Relaxed structures from a DFT study of Ti(cyclo[CCHCHCHCHCH])(C6H6) adsorbed on Si-terminated C49-TiSi2(021) (axes a < c < b)

They can include metastable forms and reference structures, such as a clean host or a free molecule. Learned potentials proposed many of the starting structures, and made any amorphous part.

A slab (C12H11Si84Ti43), relaxed in rev-vdW-DF2 with the first 70 atoms held:
150
Lattice="14.5656 0 0 -6.4782 13.0456 0 0 0 27.5" pbc="T T F"
Si 7.088 1.365 6
Si 4.082 3.228 6
Si 1.076 5.092 6
Si -1.93 6.956 6
Si 9.629 8.819 6
Si 6.623 10.683 6
Si 3.616 12.547 6
Si 0.186 0.299 6.371
Si 11.745 2.163 6.371
Si 8.739 4.027 6.371
Si 5.732 5.89 6.371
Si 2.726 7.754 6.371
Si -0.28 9.618 6.371
Si -3.286 11.481 6.371
Ti 4.557 0.638 7.026
Ti 1.551 2.502 7.026
Ti -1.455 4.365 7.026
Ti 10.104 6.229 7.026
Ti 7.098 8.092 7.026
Ti 4.091 9.956 7.026
Ti 1.085 11.82 7.026
Ti 9.312 1.595 7.299
Ti 6.306 3.459 7.299
Ti 3.3 5.322 7.299
Ti 0.293 7.186 7.299
Ti -2.713 9.05 7.299
Ti 8.846 10.913 7.299
Ti 5.84 12.777 7.299
Si 2.124 0.07 7.954
Si -0.882 1.933 7.954
Si 10.677 3.797 7.954
Si 7.671 5.661 7.954
Si 4.665 7.524 7.954
Si 1.658 9.388 7.954
Si -1.348 11.252 7.954
Si 6.78 0.868 8.325
Si 3.774 2.732 8.325
Si 0.768 4.595 8.325
Si -2.238 6.459 8.325
Si 9.321 8.323 8.325
Si 6.315 10.186 8.325
Si 3.309 12.05 8.325
Si 10.971 0.914 9.162
Si 7.964 2.778 9.162
Si 4.958 4.641 9.162
Si 1.952 6.505 9.162
Si -1.054 8.369 9.162
Si -4.061 10.232 9.162
Si 7.499 12.096 9.162
Si 1.062 1.712 9.533
Si 12.621 3.576 9.533
Si 9.615 5.44 9.533
Si 6.608 7.303 9.533
Si 3.602 9.167 9.533
Si 0.596 11.031 9.533
Si -2.41 12.894 9.533
Ti 8.439 0.187 10.188
Ti 5.433 2.051 10.188
Ti 2.427 3.915 10.188
Ti -0.579 5.778 10.188
Ti -3.586 7.642 10.188
Ti 7.974 9.506 10.188
Ti 4.967 11.369 10.188
Ti 13.194 1.145 10.46
Ti 10.188 3.008 10.46
Ti 7.182 4.872 10.46
Ti 4.176 6.736 10.46
Ti 1.169 8.599 10.46
Ti -1.837 10.463 10.46
Ti -4.843 12.326 10.46
Si 3.008 1.462 11.121
Si -0.013 3.335 11.134
Si 11.531 5.208 11.121
Si 8.538 7.068 11.132
Si 5.536 8.937 11.138
Si 2.536 10.797 11.138
Si -0.473 12.655 11.131
Si 10.644 0.385 11.517
Si 7.626 2.235 11.515
Si 4.63 4.105 11.515
Si 1.633 5.99 11.509
Si -1.389 7.836 11.515
Si -4.396 9.688 11.515
Si 7.17 11.568 11.517
Si 0.264 0.441 12.345
Si 11.837 2.296 12.346
Si 8.804 4.144 12.319
Si 5.81 6.011 12.323
Si 2.807 7.885 12.325
Si -0.206 9.741 12.323
Si -3.21 11.592 12.319
Si 4.991 1.283 12.788
Si 2.001 3.118 12.791
Si -1.104 5.043 12.791
Si 10.489 6.905 12.79
Si 7.51 8.749 12.794
Si 4.508 10.628 12.826
Si 1.488 12.481 12.792
Ti 9.338 1.652 13.33
Ti 6.35 3.519 13.337
Ti -2.679 9.116 13.338
Ti 8.886 10.962 13.329
Ti 5.881 12.843 13.334
Ti 3.346 5.378 13.352
Ti 0.322 7.253 13.353
Ti 2.534 0.661 13.57
Ti -0.481 2.579 13.629
Ti 11.024 4.427 13.569
Ti 8.045 6.27 13.6
Ti 5.046 8.134 13.604
Ti 2.034 10.001 13.603
Ti -0.969 11.857 13.599
Si 0.861 4.745 14.186
Si 3.907 2.812 14.328
Si -2.225 6.611 14.329
Si 3.346 12.181 14.349
Si 6.858 0.969 14.362
Si 9.377 8.438 14.362
Si 6.412 10.281 14.351
Si 8.669 3.921 14.638
Si 5.672 5.787 14.641
Si 2.672 7.667 14.645
Si -0.346 9.518 14.641
Si -3.35 11.371 14.638
Si 0.121 0.1 14.681
Si 11.596 2.016 14.683
C 0.111 3.532 15.759
H 1.977 2.425 16.049
H -1.717 4.699 16.057
Ti 13.474 1.591 16.256
C 1.26 3.098 16.522
C -0.793 4.359 16.527
H 5.25 11.969 16.582
H 7.649 11.656 17.17
C 5.771 12.741 17.152
H 10.512 0.992 17.258
C 11.566 0.877 17.515
C 7.137 12.573 17.466
C 1.58 3.617 17.777
C -0.47 4.874 17.784
C 14.284 0.517 18.225
C 12.237 1.865 18.275
H 2.51 3.303 18.258
H -1.17 5.559 18.269
C 0.738 4.541 18.401
H 0.772 0.394 18.476
C 13.583 1.666 18.644
H 11.718 2.778 18.564
H -0.461 2.439 19.206
H 1.007 4.976 19.366

A slab (C12H11Si84Ti43), relaxed in rev-vdW-DF2 with the first 70 atoms held:
150
Lattice="14.5656 0 0 -6.4782 13.0456 0 0 0 27.5" pbc="T T F"
Si 7.088 1.365 6
Si 4.082 3.228 6
Si 1.076 5.092 6
Si -1.93 6.956 6
Si 9.629 8.819 6
Si 6.623 10.683 6
Si 3.616 12.547 6
Si 0.186 0.299 6.371
Si 11.745 2.163 6.371
Si 8.739 4.027 6.371
Si 5.732 5.89 6.371
Si 2.726 7.754 6.371
Si -0.28 9.618 6.371
Si -3.286 11.481 6.371
Ti 4.557 0.638 7.026
Ti 1.551 2.502 7.026
Ti -1.455 4.365 7.026
Ti 10.104 6.229 7.026
Ti 7.098 8.092 7.026
Ti 4.091 9.956 7.026
Ti 1.085 11.82 7.026
Ti 9.312 1.595 7.299
Ti 6.306 3.459 7.299
Ti 3.3 5.322 7.299
Ti 0.293 7.186 7.299
Ti -2.713 9.05 7.299
Ti 8.846 10.913 7.299
Ti 5.84 12.777 7.299
Si 2.124 0.07 7.954
Si -0.882 1.933 7.954
Si 10.677 3.797 7.954
Si 7.671 5.661 7.954
Si 4.665 7.524 7.954
Si 1.658 9.388 7.954
Si -1.348 11.252 7.954
Si 6.78 0.868 8.325
Si 3.774 2.732 8.325
Si 0.768 4.595 8.325
Si -2.238 6.459 8.325
Si 9.321 8.323 8.325
Si 6.315 10.186 8.325
Si 3.309 12.05 8.325
Si 10.971 0.914 9.162
Si 7.964 2.778 9.162
Si 4.958 4.641 9.162
Si 1.952 6.505 9.162
Si -1.054 8.369 9.162
Si -4.061 10.232 9.162
Si 7.499 12.096 9.162
Si 1.062 1.712 9.533
Si 12.621 3.576 9.533
Si 9.615 5.44 9.533
Si 6.608 7.303 9.533
Si 3.602 9.167 9.533
Si 0.596 11.031 9.533
Si -2.41 12.894 9.533
Ti 8.439 0.187 10.188
Ti 5.433 2.051 10.188
Ti 2.427 3.915 10.188
Ti -0.579 5.778 10.188
Ti -3.586 7.642 10.188
Ti 7.974 9.506 10.188
Ti 4.967 11.369 10.188
Ti 13.194 1.145 10.46
Ti 10.188 3.008 10.46
Ti 7.182 4.872 10.46
Ti 4.176 6.736 10.46
Ti 1.169 8.599 10.46
Ti -1.837 10.463 10.46
Ti -4.843 12.326 10.46
Si 3.003 1.468 11.131
Si 0.002 3.348 11.138
Si 11.548 5.208 11.115
Si 8.535 7.072 11.131
Si 5.536 8.933 11.139
Si 2.531 10.795 11.137
Si -0.473 12.656 11.136
Si 10.63 0.364 11.539
Si 7.625 2.224 11.525
Si 4.634 4.102 11.508
Si 1.639 5.997 11.494
Si -1.386 7.848 11.507
Si -4.396 9.694 11.513
Si 7.153 11.545 11.529
Si 0.259 0.396 12.315
Si 11.811 2.27 12.325
Si 8.793 4.137 12.308
Si 5.816 6.011 12.319
Si 2.802 7.883 12.326
Si -0.207 9.743 12.328
Si -3.215 11.599 12.324
Si 4.975 1.289 12.8
Si 1.985 3.119 12.821
Si -1.093 5 12.752
Si 10.485 6.891 12.78
Si 7.503 8.753 12.811
Si 4.495 10.617 12.813
Si 1.496 12.476 12.804
Ti 6.339 3.515 13.339
Ti 3.358 5.377 13.319
Ti 0.308 7.232 13.345
Ti -2.689 9.107 13.342
Ti 8.886 10.961 13.343
Ti 9.355 1.663 13.372
Ti 5.874 12.846 13.382
Ti -0.487 2.501 13.524
Ti 11.009 4.422 13.521
Ti 2.503 0.667 13.602
Ti 8.049 6.262 13.595
Ti 5.035 8.125 13.603
Ti 2.027 9.987 13.602
Ti -0.973 11.855 13.601
Si 0.971 4.797 14.304
Si 6.856 0.966 14.358
Si 3.885 2.817 14.36
Si -2.215 6.684 14.379
Si 9.386 8.422 14.363
Si 6.37 10.29 14.361
Si 3.36 12.147 14.372
Si 0.119 0.183 14.632
Si 8.68 3.927 14.629
Si 5.668 5.778 14.635
Si 2.648 7.62 14.638
Si -0.362 9.501 14.646
Si -3.353 11.369 14.642
Si 11.746 2.192 14.69
Ti -1.387 4.511 15.344
C 0.809 4.647 16.225
H 1.116 2.494 16.256
H 0.569 6.783 16.581
C 1.02 3.398 16.862
C 0.711 5.802 17.044
H 9.601 6.309 17.539
C 10.173 5.385 17.637
H 8.421 4.132 17.744
C 9.513 4.158 17.735
C 11.57 5.427 17.667
H -2.478 6.389 17.664
C 10.236 2.964 17.821
C 11.631 2.998 17.828
C 12.303 4.233 17.78
H 9.711 2.008 17.872
H 12.206 2.074 17.923
H -1.19 4.265 17.976
C 1.159 3.316 18.247
C 0.839 5.708 18.43
H 1.347 2.345 18.712
C 1.07 4.468 19.034
H 0.768 6.61 19.041
H 1.182 4.4 20.118

A slab (C12H11Si84Ti43), relaxed in rev-vdW-DF2 with the first 70 atoms held:
150
Lattice="14.5656 0 0 -6.4782 13.0456 0 0 0 27.5" pbc="T T F"
Si 7.088 1.365 6
Si 4.082 3.228 6
Si 1.076 5.092 6
Si -1.93 6.956 6
Si 9.629 8.819 6
Si 6.623 10.683 6
Si 3.616 12.547 6
Si 0.186 0.299 6.371
Si 11.745 2.163 6.371
Si 8.739 4.027 6.371
Si 5.732 5.89 6.371
Si 2.726 7.754 6.371
Si -0.28 9.618 6.371
Si -3.286 11.481 6.371
Ti 4.557 0.638 7.026
Ti 1.551 2.502 7.026
Ti -1.455 4.365 7.026
Ti 10.104 6.229 7.026
Ti 7.098 8.092 7.026
Ti 4.091 9.956 7.026
Ti 1.085 11.82 7.026
Ti 9.312 1.595 7.299
Ti 6.306 3.459 7.299
Ti 3.3 5.322 7.299
Ti 0.293 7.186 7.299
Ti -2.713 9.05 7.299
Ti 8.846 10.913 7.299
Ti 5.84 12.777 7.299
Si 2.124 0.07 7.954
Si -0.882 1.933 7.954
Si 10.677 3.797 7.954
Si 7.671 5.661 7.954
Si 4.665 7.524 7.954
Si 1.658 9.388 7.954
Si -1.348 11.252 7.954
Si 6.78 0.868 8.325
Si 3.774 2.732 8.325
Si 0.768 4.595 8.325
Si -2.238 6.459 8.325
Si 9.321 8.323 8.325
Si 6.315 10.186 8.325
Si 3.309 12.05 8.325
Si 10.971 0.914 9.162
Si 7.964 2.778 9.162
Si 4.958 4.641 9.162
Si 1.952 6.505 9.162
Si -1.054 8.369 9.162
Si -4.061 10.232 9.162
Si 7.499 12.096 9.162
Si 1.062 1.712 9.533
Si 12.621 3.576 9.533
Si 9.615 5.44 9.533
Si 6.608 7.303 9.533
Si 3.602 9.167 9.533
Si 0.596 11.031 9.533
Si -2.41 12.894 9.533
Ti 8.439 0.187 10.188
Ti 5.433 2.051 10.188
Ti 2.427 3.915 10.188
Ti -0.579 5.778 10.188
Ti -3.586 7.642 10.188
Ti 7.974 9.506 10.188
Ti 4.967 11.369 10.188
Ti 13.194 1.145 10.46
Ti 10.188 3.008 10.46
Ti 7.182 4.872 10.46
Ti 4.176 6.736 10.46
Ti 1.169 8.599 10.46
Ti -1.837 10.463 10.46
Ti -4.843 12.326 10.46
Si 2.989 1.477 11.134
Si -0.011 3.344 11.143
Si 8.545 7.068 11.139
Si 5.544 8.922 11.127
Si 2.526 10.789 11.143
Si 11.554 5.207 11.155
Si -0.475 12.652 11.15
Si 10.652 0.387 11.508
Si 7.64 2.257 11.509
Si 4.615 4.112 11.502
Si 1.648 5.945 11.489
Si -1.361 7.842 11.492
Si -4.425 9.739 11.481
Si 7.164 11.562 11.508
Si 0.266 0.424 12.315
Si 11.828 2.297 12.316
Si 8.82 4.154 12.325
Si 5.8 6.026 12.315
Si 2.813 7.869 12.308
Si -3.186 11.632 12.336
Si -0.223 9.711 12.479
Si 4.932 1.288 12.802
Si 1.961 3.145 12.805
Si -1.047 5.023 12.824
Si 10.5 6.875 12.822
Si 7.494 8.751 12.795
Si 4.509 10.578 12.782
Si 1.465 12.454 12.829
Ti -2.797 9.081 13.202
Ti 9.366 1.651 13.334
Ti 6.315 3.558 13.303
Ti 3.337 5.369 13.345
Ti 0.399 7.149 13.281
Ti 8.855 10.974 13.329
Ti 5.89 12.825 13.341
Ti 2.49 0.649 13.57
Ti -0.5 2.526 13.601
Ti 11.047 4.396 13.63
Ti 8.029 6.261 13.602
Ti 5.035 8.131 13.594
Ti 2.071 9.955 13.566
Ti -0.977 11.874 13.661
Si 6.879 1.262 14.311
Si 0.847 4.675 14.34
Si 9.354 8.434 14.346
Si 3.494 12.168 14.292
Si 3.826 2.816 14.365
Si -2.135 6.637 14.42
Si 6.378 10.287 14.356
Si 0.136 0.178 14.634
Si 11.703 2.044 14.624
Si 8.633 3.906 14.635
Si 5.655 5.791 14.633
Si 2.64 7.655 14.629
Si -0.853 8.81 14.725
Si -3.408 11.101 14.704
Ti 1.352 12.478 15.675
C -0.419 11.251 15.816
H -1.67 13.031 15.929
C -1.652 11.936 15.967
C -0.417 9.811 16.312
H 0.596 9.468 16.589
C -2.881 11.309 16.579
H 9.931 1.683 16.692
H -3.573 12.041 17.02
C 9.245 0.922 17.065
H 7.547 2.271 17.114
H 4.259 12.393 17.061
C 3.215 12.646 17.249
C 7.896 1.252 17.294
C -1.442 9.466 17.333
C -2.612 10.14 17.42
C 2.319 11.657 17.73
C 7.022 0.283 17.828
H 2.663 10.63 17.864
H 5.979 0.535 18.017
H -1.251 8.603 17.976
C 0.997 12.015 18.047
H -3.38 9.828 18.131
H 0.308 11.268 18.442
